Relaxed structures from a DFT study of an As dangling bond (backed by two Ga and one As) near the interface of Al2O3 on As-terminated GaAs(001)

They can include metastable forms and reference structures, such as a clean host or a free molecule. Learned potentials proposed many of the starting structures, and made any amorphous part.

A periodic cell (Al56As56ClGa48H3O78, charge -1, net moment 1 μB), relaxed in r2SCAN:
242
Lattice="11.3358 0 0 0 11.3358 0 -0.0883 -0.3394 31.3893" pbc="T T T"
As 10.294 4.151 0.198
As 3.609 3.531 0.301
As 1.345 6.735 0.292
As 7.505 7.343 0.322
As 0.849 0.388 0.403
H 0.16 5.181 0.416
As 6.585 0.512 0.477
As 10.277 10.041 0.608
As 4.832 10.128 0.751
Ga 8.532 5.415 1.544
Ga 5.49 2.517 1.595
Ga 11.291 2.496 1.706
Ga 2.762 5.306 1.718
Ga 0.053 8.107 1.82
Ga 5.871 8.209 1.9
Ga 2.779 11.012 1.903
Ga 8.402 11.065 1.982
As 7.049 3.949 3.019
As 4.26 6.756 3.109
As 1.369 3.895 3.213
As 9.874 6.756 3.198
As 4.155 1.18 3.267
As 9.875 1.192 3.251
As 1.439 9.515 3.281
As 7.142 9.584 3.445
Ga 5.676 5.335 4.524
Ga 8.417 2.619 4.592
Ga 11.283 5.319 4.601
Ga 2.874 8.104 4.642
Ga -0.014 11.023 4.607
Ga 5.602 11.059 4.65
Ga 2.772 2.555 4.689
Ga 8.55 8.128 4.74
As 7.057 1.138 6.033
As 4.251 3.969 6.032
As 1.407 6.711 6.032
As 1.378 1.089 6.071
As 9.863 3.947 6.063
As 7.05 6.717 6.059
As 4.225 9.589 6.059
As 9.947 9.609 6.079
Ga 8.478 11.03 7.446
Ga 5.641 2.537 7.45
Ga 11.281 2.499 7.461
Ga 2.822 5.336 7.476
Ga 8.46 5.334 7.494
Ga 0.021 8.16 7.451
Ga 5.65 8.174 7.457
Ga 2.8 10.998 7.477
As 4.236 1.102 8.868
As 9.882 1.088 8.9
As 1.385 3.906 8.877
As 7.047 3.917 8.907
As 4.229 6.772 8.892
As 9.905 6.766 8.867
As 1.401 9.564 8.896
As 7.071 9.595 8.87
Ga 2.81 2.496 10.297
Ga 8.461 2.5 10.316
Ga 11.296 5.327 10.284
Ga 5.646 5.36 10.301
Ga 2.812 8.167 10.326
Ga 8.486 8.168 10.288
Ga 5.664 11.031 10.285
Ga 11.294 10.964 10.29
As 1.39 1.042 11.678
As 4.229 3.949 11.703
As 9.843 3.956 11.719
As 1.384 6.714 11.719
As 7.085 6.749 11.731
As 4.241 9.619 11.695
As 9.868 9.566 11.738
As 7.083 1.074 11.754
Ga 11.25 2.451 13.013
Ga 5.683 2.57 13.104
Ga 11.257 8.089 13.114
Ga 5.682 8.223 13.08
Ga 2.829 11.011 13.139
Ga 2.799 5.315 13.162
Ga 8.444 5.337 13.241
Ga 8.486 10.98 13.213
As 1.355 3.77 14.436
As 9.948 1.089 14.542
As 4.254 1.193 14.485
As 4.288 6.815 14.501
As 1.379 9.496 14.46
As 7.032 9.543 14.622
As 7.031 3.894 14.682
As 9.9 6.732 14.672
Ga 11.221 5.035 15.905
Ga 2.828 8.181 15.919
Ga 0.109 10.974 15.907
Ga 5.655 11.138 15.906
Ga 2.791 2.494 15.993
Ga 5.482 5.31 16.026
Ga 8.525 2.427 16.077
Ga 8.531 8.224 16.131
As 1.909 6.069 17.007
As 9.582 10.139 17.156
As 3.704 10.196 17.16
As 1.851 0.607 17.401
As 3.69 4.347 17.441
As 7.031 1.026 17.544
As 10.127 3.576 17.495
As 7.049 6.672 17.513
H 5.933 2.113 17.709
H 1.423 6.304 18.421
Al 8.696 5.181 18.593
Al 10.032 9.809 19.424
Al 4.239 10.225 19.514
O 9.735 6.078 19.696
Al 6.389 7.355 19.737
O 10.896 8.294 19.961
O 5.058 8.69 20.022
O 5.312 0.251 20.103
O 8.181 4.299 20.15
O 8.396 10.091 20.119
O 2.233 7.456 20.24
O 2.569 10.275 20.177
Al 7.266 0.086 20.311
O 2.727 1.952 20.279
Al 1.475 0.535 20.421
O 5.473 3.21 20.425
Al 1.186 9.038 20.4
O 0.06 10.619 20.412
O 5.127 6.216 20.473
O 8.256 1.561 20.559
Al 4.442 1.756 20.593
O 0.256 1.928 20.61
O 0.352 4.596 20.625
Al 3.937 7.512 20.723
Al 7.242 3.027 20.813
O 2.839 4.647 20.817
Al 1.544 5.875 20.796
O 7.74 7.704 20.803
Al 9.883 4.721 20.93
Al 9.59 7.385 20.925
Al 1.53 3.232 20.953
Al 4.588 4.654 21.154
Al 9.982 1.621 21.291
Al 7.865 9.193 21.88
O 9.69 3.23 22.069
O 9.604 8.868 22.147
O 7.206 10.881 22.128
O 9.724 6.018 22.175
O 1.061 9.018 22.176
O 1.766 0.582 22.289
O 4.403 1.659 22.362
Al 10.931 10.085 22.404
O 10.141 0.363 22.498
O 1.324 6.333 22.513
O 3.758 7.678 22.455
O 7.009 2.852 22.586
O 1.47 3.409 22.895
O 4.835 4.464 22.869
O 4.141 10.207 22.912
Al 3.399 0.352 23.031
Al 2.065 7.875 23.035
O 6.668 8.488 23.171
Al 4.929 8.778 23.281
Al 8.564 3.017 23.422
Al 5.464 2.551 23.469
Al 1.331 1.762 23.58
Al 1.313 5.029 23.716
Al 7.505 0.175 23.769
Al 9.507 5.9 23.903
O 8.629 1.502 24.236
O 11.2 10.289 24.203
O 6.007 0.878 24.383
O 8.468 4.467 24.36
O 8.736 7.372 24.438
O 2.736 1.108 24.495
Al 10.038 0.365 24.558
O -0.046 1.753 24.619
Al 4.62 5.002 24.608
O 11.088 5.359 24.628
O 2.778 5.568 24.585
O 8.648 10.366 24.567
O 2.047 8.447 24.687
Al 6.731 7.624 24.831
O 4.917 8.205 24.946
O 5.081 3.293 24.988
O 6.279 5.895 25.023
Al 9.099 8.844 25.361
Al 0.763 9.478 25.427
Al 3.475 8.967 25.825
Al 7.474 4.828 25.853
O 4.228 10.562 25.917
Al 5.603 0.313 26.031
Al 2.844 0.519 26.182
O 7.561 8.462 26.276
O 10.703 8.712 26.31
Al -0.039 1.943 26.41
Al 2.763 5.993 26.386
O 1.897 10.32 26.406
O 10.271 0.472 26.499
O 4.159 4.973 26.483
Al 10.814 5.14 26.458
O 8.966 5.615 26.553
O 4.422 1.481 26.817
O 1.687 1.836 26.815
Al 4.816 3.35 26.783
O 10.621 3.469 26.892
O 1.149 5.593 26.907
O 6.957 -0.047 26.976
O 3.171 7.647 26.979
O 6.6 3.824 27.062
Al 7.691 8.375 28.011
Al 11.071 8.664 28.144
Al 10.267 0.28 28.281
Al 8.816 5.62 28.327
O 3.687 3.105 28.434
Al 1.769 2.38 28.541
O 10.55 5.552 28.538
O 7.417 6.695 28.508
Al 6.863 0.08 28.715
Al 4.397 1.331 28.726
O 11.116 1.773 28.674
O 1.014 7.591 28.66
O 9.368 8.604 28.656
O 0.16 10.328 28.67
O 8.617 3.936 28.773
Al 1.037 5.718 28.818
Al 2.932 7.674 28.78
O 6.146 1.857 28.853
Al 6.877 3.481 28.946
Al 10.506 3.531 28.888
O 2.878 5.848 29.024
O 5.043 11.015 28.951
O 8.756 -0.011 29.139
O 2.611 0.865 29.071
O 1.012 3.888 29.072
O 7.046 9.477 29.233
O 4.796 7.746 29.305
O 5.612 4.857 29.352
O 2.882 9.393 29.383
Al 3.884 4.457 29.637
Al 1.711 10.723 29.564
Al 6.073 6.536 29.742
Al 4.697 9.499 29.769
Al 8.703 9.725 30.028
Cl 7.289 3.116 31.147

A periodic cell (Al56As56ClGa48H3O78), relaxed in r2SCAN:
242
Lattice="11.3358 0 0 0 11.3358 0 -0.0883 -0.3394 31.3893" pbc="T T T"
Cl 7.89 0.576 0.032
As 1.62 6.972 0.109
As 3.494 3.662 0.169
As 10.129 3.952 0.174
As 0.835 0.293 0.396
H 11.197 5.024 0.375
As 7.47 7.301 0.371
As 10.391 9.854 0.521
As 4.681 10.153 0.808
Ga 5.374 2.989 1.386
Ga 8.478 5.362 1.543
Ga 2.656 5.437 1.62
Ga 11.28 2.397 1.685
Ga 0.129 7.916 1.685
As 5.829 0.713 1.904
Ga 5.788 8.186 1.887
Ga 2.569 10.752 1.934
Ga 8.752 10.752 2.129
As 6.99 3.955 3.007
As 1.38 3.863 3.117
As 9.903 6.636 3.121
As 4.219 6.716 3.112
As 9.932 1.128 3.303
As 1.287 9.323 3.348
As 7.135 9.486 3.438
As 3.944 0.811 3.457
Ga 5.637 5.347 4.546
Ga 8.346 2.496 4.558
Ga 11.268 5.205 4.571
Ga 2.765 2.59 4.666
Ga 2.828 8.006 4.673
Ga 8.58 8.002 4.689
Ga -0.006 10.934 4.686
Ga 5.578 10.853 4.819
As 7.022 1.048 6.048
As 9.821 3.843 6.017
As 4.261 3.925 6.036
As 1.365 6.6 6.038
As 1.417 1.044 6.058
As 7.069 6.652 6.065
As 9.913 9.513 6.087
As 4.182 9.411 6.161
Ga 11.264 2.42 7.444
Ga 5.625 2.47 7.468
Ga 8.466 5.247 7.491
Ga 2.795 5.257 7.493
Ga 5.656 8.049 7.524
Ga 0 8.074 7.46
Ga 2.8 10.935 7.506
Ga 8.46 10.937 7.465
As 4.229 1.04 8.885
As 9.874 1.011 8.89
As 1.359 3.826 8.877
As 7.042 3.85 8.906
As 4.212 6.667 8.922
As 9.89 6.689 8.874
As 1.381 9.496 8.893
As 7.054 9.522 8.895
Ga 2.793 2.432 10.31
Ga 8.461 2.435 10.315
Ga 5.641 5.277 10.329
Ga 11.288 5.263 10.292
Ga 2.804 8.107 10.33
Ga 8.48 8.1 10.306
Ga 11.284 10.897 10.3
Ga 5.657 10.973 10.307
As 1.377 0.98 11.685
As 4.214 3.881 11.717
As 9.832 3.9 11.718
As 1.374 6.66 11.718
As 7.074 6.689 11.74
As 9.859 9.51 11.746
As 4.227 9.563 11.699
As 7.082 1.023 11.757
Ga 11.245 2.407 13.016
Ga 5.682 2.519 13.114
Ga 11.256 8.039 13.122
Ga 5.676 8.175 13.085
Ga 2.823 10.959 13.15
Ga 2.793 5.271 13.168
Ga 8.484 10.938 13.221
Ga 8.443 5.288 13.251
As 1.347 3.732 14.438
As 4.252 1.146 14.486
As 9.944 1.057 14.545
As 4.279 6.776 14.502
As 1.372 9.451 14.469
As 7.026 9.505 14.619
As 7.026 3.854 14.688
As 9.898 6.689 14.675
Ga 11.223 5.001 15.915
Ga 2.825 8.143 15.931
Ga 0.103 10.942 15.904
Ga 5.652 11.097 15.911
Ga 2.793 2.462 15.984
Ga 5.48 5.28 16.027
Ga 8.528 2.402 16.085
Ga 8.528 8.193 16.126
As 1.915 6.03 17.017
As 9.565 10.121 17.139
As 3.695 10.17 17.162
As 1.844 0.586 17.389
As 3.696 4.306 17.436
As 7.033 0.998 17.541
As 10.108 3.571 17.512
As 7.03 6.679 17.502
H 5.936 2.086 17.708
H 1.436 6.265 18.436
Al 8.693 5.218 18.581
Al 10.044 9.857 19.409
Al 4.249 10.277 19.508
O 9.737 6.133 19.667
Al 6.399 7.41 19.723
O 10.913 8.346 19.951
O 5.079 8.751 20.023
O 5.309 0.312 20.085
O 8.183 4.364 20.147
O 8.419 10.156 20.117
O 2.727 2.014 20.241
O 2.247 7.517 20.228
O 2.581 10.333 20.174
Al 7.271 0.145 20.281
Al 1.483 0.594 20.396
O 5.477 3.274 20.412
Al 1.202 9.093 20.388
O 0.069 10.673 20.4
O 5.133 6.278 20.454
O 8.251 1.627 20.552
Al 4.441 1.82 20.558
O 0.262 1.988 20.601
O 0.36 4.662 20.611
Al 3.95 7.576 20.715
Al 7.242 3.094 20.806
O 2.848 4.711 20.788
Al 1.554 5.94 20.786
O 7.752 7.768 20.784
Al 1.54 3.299 20.921
Al 9.892 4.782 20.908
Al 9.599 7.443 20.899
Al 4.593 4.721 21.132
Al 9.984 1.686 21.272
Al 7.88 9.258 21.861
O 9.696 3.295 22.052
O 9.616 8.921 22.138
O 7.208 10.941 22.109
O 9.743 6.084 22.151
O 1.075 9.075 22.164
O 1.786 0.643 22.262
O 4.396 1.733 22.329
O 3.773 7.74 22.45
Al 10.943 10.141 22.375
O 10.142 0.421 22.478
O 1.347 6.394 22.511
O 7.007 2.948 22.583
O 1.509 3.488 22.868
O 4.835 4.559 22.852
O 4.171 10.272 22.913
Al 3.416 0.411 23.007
Al 2.08 7.943 23.031
O 6.693 8.546 23.168
Al 4.951 8.836 23.268
Al 5.441 2.648 23.428
Al 8.57 3.095 23.404
Al 1.367 1.84 23.532
Al 7.509 0.249 23.743
Al 1.335 5.094 23.714
Al 9.539 5.973 23.873
O 8.637 1.576 24.21
O 11.22 10.365 24.172
O 6.005 0.968 24.341
O 8.502 4.545 24.354
Al 10.058 0.442 24.489
O 2.747 1.164 24.477
O -0.034 1.869 24.538
O 8.76 7.421 24.46
O 8.659 10.441 24.549
Al 4.588 5.093 24.598
O 11.097 5.4 24.624
O 2.76 5.64 24.635
O 2.065 8.532 24.681
Al 6.744 7.695 24.829
O 4.95 3.347 24.938
O 4.937 8.268 24.94
O 6.289 5.962 25.012
Al 9.111 8.922 25.35
Al 0.775 9.564 25.409
Al 7.505 4.924 25.817
Al 3.493 9.012 25.815
O 4.224 10.62 25.912
Al 5.585 0.386 25.965
Al 2.845 0.578 26.166
Al -0.003 2.05 26.306
O 7.58 8.534 26.285
O 10.713 8.801 26.298
O 10.35 0.568 26.422
Al 10.816 5.174 26.446
O 1.882 10.414 26.407
O 4.183 5.062 26.49
Al 2.751 6.05 26.485
O 8.983 5.646 26.617
Al 4.743 3.399 26.708
O 4.45 1.531 26.825
O 1.703 1.927 26.788
O 6.942 0.07 26.907
O 10.611 3.509 26.929
O 6.58 3.851 26.94
O 1.102 5.662 26.951
O 3.18 7.733 27
Al 7.729 8.441 28.023
Al 11.089 8.73 28.127
Al 10.367 0.343 28.177
O 3.779 3.176 28.388
Al 8.825 5.676 28.399
Al 1.707 2.389 28.538
O 7.431 6.768 28.53
Al 6.938 0.173 28.625
O 0.211 10.39 28.642
Al 4.444 1.43 28.743
O 11.183 1.81 28.709
Al 6.826 3.596 28.705
O 10.535 5.534 28.683
O 1.022 7.666 28.665
O 9.396 8.667 28.666
Al 2.941 7.757 28.818
O 8.822 0.031 28.896
Al 10.543 3.571 28.937
O 8.511 4.013 28.896
Al 1.025 5.784 28.925
O 2.915 5.903 28.88
O 6.248 1.968 28.983
O 5.149 -0.181 29.052
O 2.646 0.94 29.063
O 1.055 3.925 29.097
O 7.076 9.572 29.226
O 2.973 9.501 29.341
O 5.674 4.884 29.376
O 4.835 7.817 29.356
Al 3.9 4.551 29.534
Al 1.76 10.776 29.535
Al 6.1 6.594 29.764
Al 4.78 9.592 29.773
Al 8.749 9.904 29.99

A periodic cell (Al56As56ClGa48H3O78), relaxed in r2SCAN:
242
Lattice="11.3358 0 0 0 11.3358 0 -0.0883 -0.3394 31.3893" pbc="T T T"
As 1.578 6.983 0.133
As 3.504 3.565 0.239
As 10.127 3.965 0.175
As 0.803 0.339 0.389
H 11.192 5.044 0.372
As 7.467 7.279 0.379
As 10.226 9.981 0.595
As 4.757 10.098 0.784
As 6.267 0.61 1.403
Ga 8.472 5.346 1.559
Ga 2.616 5.387 1.609
Ga 11.257 2.42 1.703
Ga 0.095 8.005 1.692
Ga 5.185 2.792 1.779
Ga 5.802 8.123 1.926
Ga 2.658 10.926 1.917
Ga 8.53 10.835 2.273
As 7.002 3.929 3.048
As 4.189 6.685 3.114
As 9.896 6.669 3.135
As 1.356 3.853 3.162
As 4.069 1.089 3.319
As 9.904 1.148 3.335
As 1.356 9.427 3.295
As 7.087 9.404 3.549
Ga 8.376 2.549 4.625
Ga 11.267 5.242 4.585
Ga 5.628 5.333 4.562
Ga 2.827 8.045 4.647
Ga 2.716 2.553 4.735
Ga -0.005 10.948 4.676
Ga 5.586 10.97 4.732
Ga 8.58 7.968 4.768
As 1.369 6.649 6.036
As 1.363 1.048 6.109
As 7.027 1.084 6.064
As 4.23 3.931 6.054
As 9.832 3.902 6.064
As 7.037 6.643 6.107
As 4.174 9.516 6.088
As 9.917 9.532 6.094
Ga 5.61 2.493 7.482
Ga 11.248 2.458 7.484
Ga 2.789 5.296 7.497
Ga 8.446 5.268 7.539
Ga -0.001 8.101 7.474
Ga 5.634 8.126 7.485
Ga 2.785 10.957 7.517
Ga 8.459 10.962 7.471
As 9.86 1.038 8.911
As 4.218 1.06 8.896
As 1.358 3.865 8.892
As 7.025 3.862 8.933
As 4.207 6.726 8.905
As 9.885 6.719 8.89
As 1.377 9.516 8.91
As 7.046 9.55 8.894
Ga 2.789 2.462 10.318
Ga 8.446 2.452 10.339
Ga 5.629 5.322 10.321
Ga 11.281 5.29 10.307
Ga 2.797 8.13 10.343
Ga 8.47 8.128 10.311
Ga 11.279 10.924 10.309
Ga 5.65 10.995 10.313
As 1.373 1.007 11.691
As 4.21 3.917 11.716
As 9.825 3.922 11.729
As 1.37 6.683 11.731
As 7.067 6.714 11.745
As 4.223 9.585 11.708
As 7.068 1.04 11.773
As 9.851 9.535 11.752
Ga 11.239 2.428 13.024
Ga 5.672 2.548 13.117
Ga 11.249 8.063 13.127
Ga 5.67 8.197 13.093
Ga 2.788 5.292 13.178
Ga 2.819 10.984 13.154
Ga 8.478 10.956 13.231
Ga 8.434 5.31 13.255
As 1.344 3.749 14.444
As 9.939 1.074 14.55
As 4.245 1.171 14.491
As 4.275 6.795 14.51
As 1.369 9.472 14.472
As 7.022 9.521 14.627
As 7.02 3.873 14.693
As 9.893 6.708 14.678
Ga 11.218 5.018 15.916
Ga 2.82 8.163 15.934
Ga 0.1 10.959 15.908
Ga 5.65 11.12 15.91
Ga 2.787 2.481 15.996
Ga 5.476 5.297 16.033
Ga 8.523 2.417 16.087
Ga 8.526 8.208 16.13
As 1.907 6.05 17.019
As 9.563 10.135 17.142
As 3.697 10.187 17.161
As 1.842 0.598 17.397
As 3.689 4.328 17.444
As 7.032 1.012 17.542
As 10.112 3.578 17.509
As 7.037 6.684 17.504
H 5.935 2.1 17.714
H 1.421 6.281 18.436
Al 8.698 5.219 18.582
Al 10.052 9.852 19.407
Al 4.26 10.271 19.505
O 9.745 6.13 19.668
Al 6.41 7.406 19.725
O 10.923 8.341 19.947
O 5.088 8.745 20.02
O 5.322 0.304 20.086
O 8.19 4.362 20.149
O 8.425 10.15 20.116
O 2.741 2.011 20.235
O 2.259 7.511 20.223
O 2.591 10.327 20.167
Al 7.281 0.14 20.285
Al 1.493 0.59 20.38
O 5.489 3.267 20.409
Al 1.214 9.087 20.382
O 0.078 10.667 20.397
O 8.263 1.622 20.548
O 5.147 6.272 20.454
Al 4.454 1.813 20.557
O 0.274 1.984 20.59
O 0.371 4.656 20.603
Al 3.961 7.567 20.711
Al 7.253 3.088 20.806
O 2.86 4.707 20.784
Al 1.565 5.934 20.778
O 7.763 7.762 20.787
Al 1.553 3.294 20.913
Al 9.903 4.777 20.905
Al 9.611 7.438 20.9
Al 4.605 4.714 21.129
Al 9.997 1.682 21.265
Al 7.891 9.254 21.86
O 9.708 3.289 22.048
O 9.628 8.918 22.136
O 7.221 10.937 22.112
O 1.795 0.637 22.248
O 9.76 6.077 22.151
O 1.088 9.068 22.156
O 4.409 1.719 22.327
O 3.783 7.728 22.446
Al 10.959 10.139 22.363
O 10.153 0.417 22.47
O 1.352 6.386 22.502
O 7.02 2.933 22.583
O 4.849 4.545 22.848
O 1.522 3.48 22.858
O 4.177 10.26 22.905
Al 3.423 0.398 22.995
Al 2.09 7.931 23.023
O 6.7 8.543 23.167
Al 4.957 8.826 23.267
Al 5.454 2.629 23.43
Al 8.585 3.084 23.402
Al 1.379 1.832 23.52
Al 7.524 0.241 23.746
Al 1.341 5.084 23.703
Al 9.555 5.963 23.873
O 8.653 1.567 24.211
O 11.243 10.364 24.156
O 8.515 4.537 24.348
O 6.021 0.955 24.35
Al 10.079 0.435 24.477
O 2.752 1.145 24.465
O -0.023 1.874 24.523
O 8.767 7.41 24.453
O 8.676 10.431 24.548
Al 4.602 5.076 24.59
O 11.112 5.394 24.628
O 2.773 5.629 24.615
O 2.074 8.51 24.676
Al 6.748 7.683 24.82
O 4.955 3.331 24.936
O 4.942 8.255 24.937
O 6.295 5.952 25.001
Al 9.117 8.908 25.344
Al 0.788 9.553 25.391
Al 7.516 4.922 25.808
Al 3.498 8.998 25.82
O 4.24 10.604 25.913
Al 5.601 0.372 25.976
Al 2.857 0.562 26.154
Al 0.018 2.043 26.292
O 7.585 8.516 26.279
O 10.729 8.784 26.279
O 10.392 0.547 26.396
Al 2.757 6.037 26.448
O 1.901 10.388 26.397
O 4.182 5.044 26.486
Al 10.831 5.162 26.457
O 8.993 5.638 26.612
Al 4.745 3.384 26.709
O 4.444 1.518 26.813
O 1.719 1.912 26.776
O 6.948 0.052 26.931
O 10.62 3.491 26.924
O 6.583 3.864 26.926
O 1.13 5.628 26.953
O 3.189 7.704 26.999
Al 7.73 8.395 28.012
Al 10.424 0.311 28.145
Al 11.117 8.683 28.097
O 3.725 3.15 28.399
Al 8.837 5.652 28.394
Al 1.754 2.386 28.527
O 7.428 6.728 28.53
O 9.424 8.571 28.642
O 0.233 10.338 28.633
Al 6.955 0.161 28.654
Al 4.44 1.401 28.725
O 11.204 1.785 28.694
Al 6.822 3.596 28.688
O 10.55 5.507 28.659
O 1.043 7.627 28.654
O 8.89 -0.062 28.831
Al 2.954 7.717 28.82
O 6.193 1.987 28.893
Al 10.56 3.539 28.927
O 8.514 3.99 28.888
Al 1.044 5.753 28.934
O 2.928 5.87 28.952
O 5.16 -0.207 29.057
O 2.651 0.901 29.05
O 1.06 3.901 29.111
O 7.121 9.537 29.233
O 4.851 7.796 29.331
O 5.664 4.854 29.384
O 2.975 9.467 29.352
Al 1.764 10.748 29.54
Al 3.9 4.493 29.593
Al 6.096 6.562 29.766
Al 4.779 9.56 29.754
Al 8.823 9.822 29.906
Cl 7.664 0.668 31.015

A periodic cell (Al56As56ClGa48H3O78, charge +1, net moment 1 μB), relaxed in r2SCAN:
242
Lattice="11.3358 0 0 0 11.3358 0 -0.0883 -0.3394 31.3893" pbc="T T T"
As 10.119 3.978 0.19
As 3.504 3.58 0.258
As 1.186 6.644 0.295
As 0.802 0.343 0.394
H 11.208 5.127 0.395
As 7.467 7.287 0.38
As 10.22 9.991 0.607
As 4.763 10.112 0.778
As 6.262 0.613 1.419
Ga 8.445 5.351 1.573
Ga 11.247 2.422 1.716
Ga 2.635 5.301 1.741
Ga 5.179 2.79 1.791
Ga 11.311 8.049 1.832
Ga 5.807 8.138 1.926
Ga 2.661 10.949 1.922
Ga 8.519 10.839 2.292
As 6.992 3.924 3.058
As 4.177 6.71 3.124
As 1.326 3.813 3.228
As 9.83 6.648 3.206
As 4.067 1.09 3.335
As 9.892 1.154 3.347
As 1.369 9.438 3.31
As 7.074 9.405 3.566
Ga 8.363 2.547 4.649
Ga 11.248 5.237 4.635
Ga 5.608 5.32 4.572
Ga 2.811 8.041 4.684
Ga 11.309 10.947 4.692
Ga 2.707 2.521 4.784
Ga 8.533 7.969 4.825
Ga 5.574 10.966 4.753
As 1.343 1.026 6.136
As 7.014 1.081 6.079
As 4.215 3.926 6.069
As 9.812 3.892 6.091
As 1.355 6.646 6.06
As 6.995 6.63 6.132
As 4.161 9.514 6.107
As 9.902 9.529 6.11
Ga 11.232 2.448 7.511
Ga 5.599 2.49 7.502
Ga 2.776 5.289 7.522
Ga -0.018 8.099 7.499
Ga 5.609 8.12 7.516
Ga 2.769 10.944 7.547
Ga 8.447 10.96 7.493
Ga 8.423 5.262 7.562
As 9.845 1.03 8.931
As 4.204 1.055 8.907
As 1.345 3.856 8.906
As 4.187 6.719 8.927
As 9.866 6.714 8.902
As 1.362 9.506 8.931
As 7.032 9.545 8.905
As 7.009 3.855 8.951
Ga 2.776 2.455 10.335
Ga 5.615 5.316 10.341
Ga 11.265 5.284 10.321
Ga 8.454 8.123 10.329
Ga 11.265 10.917 10.33
Ga 5.637 10.99 10.327
Ga 8.433 2.446 10.359
Ga 2.78 8.121 10.367
As 1.362 1 11.702
As 4.197 3.91 11.727
As 9.812 3.917 11.739
As 1.354 6.673 11.743
As 4.21 9.58 11.717
As 7.055 1.033 11.784
As 7.054 6.708 11.757
As 9.838 9.527 11.763
Ga 11.229 2.424 13.032
Ga 5.661 2.542 13.127
Ga 11.236 8.055 13.139
Ga 5.655 8.191 13.103
Ga 2.775 5.283 13.19
Ga 8.465 10.949 13.241
Ga 2.808 10.978 13.167
Ga 8.423 5.304 13.268
As 4.235 1.165 14.498
As 1.335 3.74 14.451
As 4.261 6.787 14.516
As 1.358 9.463 14.477
As 9.93 1.068 14.553
As 7.012 9.514 14.631
As 7.01 3.865 14.699
As 9.885 6.699 14.685
Ga 11.209 5.008 15.921
Ga 2.808 8.154 15.942
Ga 0.09 10.952 15.91
Ga 5.642 11.111 15.912
Ga 2.779 2.474 16.003
Ga 5.466 5.29 16.036
Ga 8.516 2.41 16.091
Ga 8.519 8.201 16.131
As 1.898 6.038 17.027
As 9.549 10.133 17.137
As 3.688 10.179 17.157
As 1.832 0.59 17.399
As 3.683 4.319 17.447
As 7.026 1.004 17.543
As 10.107 3.566 17.512
As 7.032 6.68 17.495
H 5.929 2.091 17.719
H 1.401 6.257 18.445
Al 8.695 5.218 18.569
Al 10.056 9.852 19.396
Al 4.265 10.27 19.494
O 9.748 6.132 19.649
Al 6.418 7.407 19.714
O 10.931 8.342 19.936
O 5.098 8.748 20.014
O 5.325 0.3 20.079
O 8.192 4.366 20.14
O 8.433 10.151 20.113
O 2.748 2.012 20.222
O 2.269 7.522 20.203
O 2.599 10.331 20.162
Al 7.286 0.142 20.266
Al 1.499 0.59 20.36
O 5.495 3.263 20.394
O 5.153 6.271 20.438
Al 1.222 9.092 20.368
O 0.081 10.668 20.387
O 8.271 1.621 20.537
Al 4.46 1.811 20.543
O 0.279 1.983 20.573
O 0.374 4.655 20.578
Al 1.566 5.94 20.731
Al 3.969 7.566 20.693
Al 7.258 3.086 20.791
O 2.862 4.711 20.763
O 7.77 7.763 20.776
Al 1.557 3.295 20.883
Al 9.907 4.776 20.883
Al 9.616 7.439 20.882
Al 4.609 4.711 21.102
Al 10.004 1.681 21.25
Al 7.9 9.258 21.843
O 9.718 3.291 22.034
O 9.765 6.077 22.131
O 9.635 8.917 22.128
O 1.097 9.076 22.145
O 7.223 10.939 22.102
O 1.799 0.635 22.235
O 4.418 1.715 22.317
Al 10.964 10.14 22.348
O 3.792 7.726 22.43
O 10.164 0.421 22.465
O 1.349 6.394 22.461
O 7.028 2.933 22.57
O 1.524 3.476 22.829
O 4.858 4.539 22.823
O 4.16 10.253 22.945
Al 3.424 0.401 22.981
Al 2.096 7.931 22.995
O 6.709 8.544 23.158
Al 4.965 8.822 23.252
Al 5.463 2.63 23.415
Al 8.593 3.086 23.384
Al 1.382 1.833 23.497
Al 1.34 5.082 23.643
Al 7.532 0.247 23.732
Al 9.557 5.968 23.847
O 8.662 1.573 24.203
O 11.24 10.356 24.151
O 6.032 0.965 24.344
O 8.524 4.54 24.335
O 8.777 7.411 24.447
Al 10.084 0.438 24.462
O 2.757 1.156 24.454
O -0.011 1.874 24.512
O 8.68 10.439 24.545
Al 4.62 5.079 24.551
O 11.125 5.396 24.598
O 2.78 5.63 24.55
O 2.073 8.484 24.662
Al 6.757 7.693 24.809
O 4.979 3.346 24.926
O 4.946 8.259 24.929
O 6.3 5.958 24.988
Al 9.132 8.914 25.328
Al 0.795 9.541 25.372
Al 7.523 4.927 25.79
Al 3.503 9.025 25.79
O 4.263 10.62 25.927
Al 5.621 0.393 25.971
Al 2.872 0.566 26.137
Al 0.036 2.043 26.274
Al 2.749 6.071 26.331
O 7.6 8.522 26.271
O 10.745 8.779 26.282
O 10.405 0.556 26.399
Al 10.841 5.163 26.408
O 1.929 10.372 26.366
O 4.152 5.059 26.467
O 9.012 5.633 26.597
Al 4.746 3.409 26.696
O 4.456 1.543 26.809
O 1.73 1.901 26.78
O 6.967 0.079 26.932
O 10.657 3.501 26.914
O 6.584 3.891 26.928
O 1.146 5.657 26.923
O 3.189 7.707 26.964
Al 7.748 8.404 28.002
Al 10.438 0.324 28.147
Al 11.134 8.691 28.098
O 3.73 3.169 28.412
Al 8.857 5.655 28.375
Al 1.768 2.391 28.525
O 7.453 6.734 28.525
O 9.44 8.584 28.646
O 0.256 10.348 28.627
Al 6.968 0.179 28.652
Al 4.454 1.414 28.711
O 11.215 1.8 28.711
Al 6.835 3.607 28.683
O 10.57 5.52 28.655
O 1.061 7.631 28.685
O 8.905 -0.051 28.844
Al 1.066 5.758 28.845
Al 2.988 7.729 28.762
O 6.206 2 28.902
Al 10.578 3.553 28.904
O 8.535 3.994 28.88
O 5.17 -0.197 29.047
O 2.668 0.909 29.06
O 1.079 3.922 29.091
O 2.918 5.918 29.079
O 7.127 9.538 29.228
O 4.87 7.804 29.306
O 5.672 4.865 29.387
O 2.985 9.451 29.378
Al 1.782 10.755 29.541
Al 3.909 4.506 29.612
Al 4.811 9.568 29.743
Al 6.116 6.571 29.751
Al 8.827 9.827 29.906
Cl 7.655 0.648 31.024
